Relaxed crystal structures

Zn5In2S8 (C2), relaxed in r2SCAN:
{"group": "C2", "cell": {"a": 7.683, "b": 21.95, "c": 5.466, "beta": 135.02}, "sites": [["In", "2a", 0, 0.5, 0], ["In", "2b", 0, 0.6301, 0.5], ["Zn", "2b", 0, 0.1319, 0.5], ["Zn", "2a", 0, 0.2622, 0], ["Zn", "2a", 0, 0.7614, 0], ["Zn", "2b", 0, 0.3829, 0.5], ["Zn", "2b", 0, 0.8835, 0.5], ["S", "4c", 0.2238, 0.0681, 0.9758], ["S", "4c", 0.2398, 0.1989, 0.4981], ["S", "4c", 0.2513, 0.3199, 0.0015], ["S", "4c", 0.268, 0.4418, 0.5371]]}

Zn5In2S8 (I-4m2), relaxed in LDA:
{"group": "I-4m2", "cell": {"a": 7.537, "c": 10.765}, "sites": [["Zn", "2a", 0, 0, 0], ["Zn", "8h", 0.2386, 0.7386, 0.25], ["In", "4f", 0, 0.5, 0.0121], ["S", "8i", 0.2223, 0, 0.624], ["S", "8i", 0.2419, 0, 0.1307]]}
